Relaxed crystal structures

Na2CoBr4 (Cmmm), relaxed in r2SCAN+rVV10:
{"group": "Cmmm", "cell": {"a": 8.39, "b": 11.623, "c": 3.858}, "sites": [["Na", "4e", 0.25, 0.25, 0], ["Co", "2c", 0.5, 0, 0.5], ["Br", "4g", 0.2884, 0, 0], ["Br", "4j", 0, 0.2725, 0.5]]}

NaCoF3 (Pnma), relaxed in r2SCAN+rVV10:
{"group": "Pnma", "cell": {"a": 5.581, "b": 7.657, "c": 5.343}, "sites": [["Na", "4c", 0.0642, 0.25, 0.9789], ["Co", "4b", 0, 0, 0.5], ["F", "4c", 0.4543, 0.25, 0.1153], ["F", "8d", 0.2995, 0.0593, 0.6957]]}

Na2CoS2 (Ibam), relaxed in r2SCAN+rVV10:
{"group": "Ibam", "cell": {"a": 6.245, "b": 11.168, "c": 5.698}, "sites": [["Na", "8j", 0.1562, 0.3564, 0], ["Co", "4a", 0, 0, 0.25], ["S", "8j", 0.2089, 0.1103, 0]]}

NaCoO2 (Pna21), relaxed in r2SCAN+rVV10:
{"group": "Pna2_1", "cell": {"a": 5.685, "b": 6.881, "c": 5.33}, "sites": [["Na", "4a", 0.4262, 0.1236, 0.489], ["Co", "4a", 0.065, 0.1278, -0.0016], ["O", "4a", 0.0567, 0.0859, 0.3391], ["O", "4a", 0.3768, 0.1621, 0.9196]]}

NaLiCoS2 (P3m1), relaxed in r2SCAN+rVV10:
{"group": "P3m1", "cell": {"a": 3.89, "c": 6.619}, "sites": [["Na", "1a", 0, 0, 0], ["S", "1b", "1/3", "2/3", 0.2556], ["Co", "1b", "1/3", "2/3", 0.5996], ["S", "1c", "2/3", "1/3", 0.7133], ["Li", "1c", "2/3", "1/3", 0.3406]]}

NaLiCoS2 (P3m1), relaxed in HSE06:
{"group": "P3m1", "cell": {"a": 3.944, "c": 6.751}, "sites": [["Na", "1a", 0, 0, 0], ["S", "1b", "1/3", "2/3", 0.2492], ["Co", "1b", "1/3", "2/3", 0.5912], ["S", "1c", "2/3", "1/3", 0.7054], ["Li", "1c", "2/3", "1/3", 0.3308]]}

NaLiCo3S4 (P3m1), relaxed in r2SCAN+rVV10:
{"group": "P3m1", "cell": {"a": 3.778, "c": 12.781}, "sites": [["Na", "1a", 0, 0, 0], ["S", "1b", "1/3", "2/3", 0.1374], ["Li", "1c", "2/3", "1/3", 0.1806], ["Co", "1b", "1/3", "2/3", 0.3163], ["S", "1c", "2/3", "1/3", 0.3754], ["Co", "1c", "2/3", "1/3", 0.5545], ["S", "1b", "1/3", "2/3", 0.6099], ["Co", "1b", "1/3", "2/3", 0.7884], ["S", "1c", "2/3", "1/3", 0.8491]]}

CoF3 (R-3c), relaxed in r2SCAN+rVV10:
{"group": "R-3c", "cell": {"a": 4.869, "c": 13.382}, "sites": [["Co", "6b", 0, 0, 0], ["F", "18e", 0.6311, 0, 0.25]]}

Na2CoO3 (Cmc21), relaxed in r2SCAN+rVV10:
{"group": "Cmc2_1", "cell": {"a": 10.682, "b": 6.203, "c": 4.988}, "sites": [["Na", "8b", 0.1637, 0.3315, 0.02], ["Co", "4a", 0, 0.1647, 0.5593], ["O", "8b", 0.1385, 0.3042, 0.4908], ["O", "4a", 0, 0.1032, 0.9144]]}

Na2Co2O5 (Ccc2), relaxed in r2SCAN+rVV10:
{"group": "Ccc2", "cell": {"a": 6.626, "b": 15.815, "c": 5.398}, "sites": [["Na", "8d", 0.3317, 0.0701, 0.975], ["Co", "8d", 0.1503, 0.1489, 0.4752], ["O", "8d", 0.3279, 0.0731, 0.4057], ["O", "8d", 0.0695, 0.1361, 0.7864], ["O", "4c", 0.25, 0.25, 0.4256]]}

KNaCoO3 (P21), relaxed in r2SCAN+rVV10:
{"group": "P2_1", "cell": {"a": 6.357, "b": 5.415, "c": 6.305, "beta": 119.67}, "sites": [["Na", "2a", 0.3201, 0.08, 0.4725], ["K", "2a", 0.6865, 0.0753, 0.1662], ["Co", "2a", 0.0156, 0.5911, 0.1692], ["O", "2a", 0.0502, 0.9088, 0.099], ["O", "2a", 0.2927, 0.4982, 0.4119], ["O", "2a", 0.7703, 0.57, 0.2209]]}

CsNaCoO3 (P21), relaxed in r2SCAN+rVV10:
{"group": "P2_1", "cell": {"a": 6.208, "b": 5.539, "c": 6.559, "beta": 117.47}, "sites": [["Na", "2a", 0.2787, 0.09, 0.4453], ["Cs", "2a", 0.6548, 0.0897, 0.2003], ["Co", "2a", 0.0566, 0.5866, 0.166], ["O", "2a", 0.0943, 0.8959, 0.0894], ["O", "2a", 0.3429, 0.4616, 0.3355], ["O", "2a", 0.8762, 0.5935, 0.305]]}

Na2CoSiO4 (Pc), relaxed in r2SCAN+rVV10:
{"group": "Pn", "cell": {"a": 6.999, "b": 5.445, "c": 5.2, "beta": 89.95}, "sites": [["Na", "2a", 0.124, 0.1833, 0.49], ["Na", "2a", 0.879, 0.3214, 0.9856], ["Co", "2a", 0.1315, 0.8136, 0.0009], ["Si", "2a", 0.8774, 0.686, 0.506], ["O", "2a", 0.0714, 0.791, 0.3699], ["O", "2a", 0.9031, 0.7099, 0.8179], ["O", "2a", 0.1849, 0.1617, 0.9225], ["O", "2a", 0.8514, 0.396, 0.4268]]}

KNaCoO3 (Cc), relaxed in r2SCAN+rVV10:
{"group": "Cc", "cell": {"a": 10.997, "b": 6.345, "c": 5.409, "beta": 90.25}, "sites": [["Na", "4a", 0.16, 0.3282, 0.07], ["K", "4a", 0.8419, 0.3161, 0.0557], ["Co", "4a", 0.0082, 0.1572, 0.5768], ["O", "4a", 0.0308, 0.0829, 0.8982], ["O", "4a", 0.1202, 0.3344, 0.4883], ["O", "4a", 0.86, 0.2555, 0.547]]}

KNaCoO3 (P21), relaxed in HSE06:
{"group": "P2_1", "cell": {"a": 6.373, "b": 5.471, "c": 6.411, "beta": 119.7}, "sites": [["Na", "2a", 0.32, 0.08, 0.4763], ["K", "2a", 0.6855, 0.0697, 0.1739], ["Co", "2a", 0.0148, 0.5886, 0.1639], ["O", "2a", 0.0488, 0.9088, 0.1017], ["O", "2a", 0.2872, 0.4966, 0.4047], ["O", "2a", 0.7726, 0.5649, 0.2162]]}
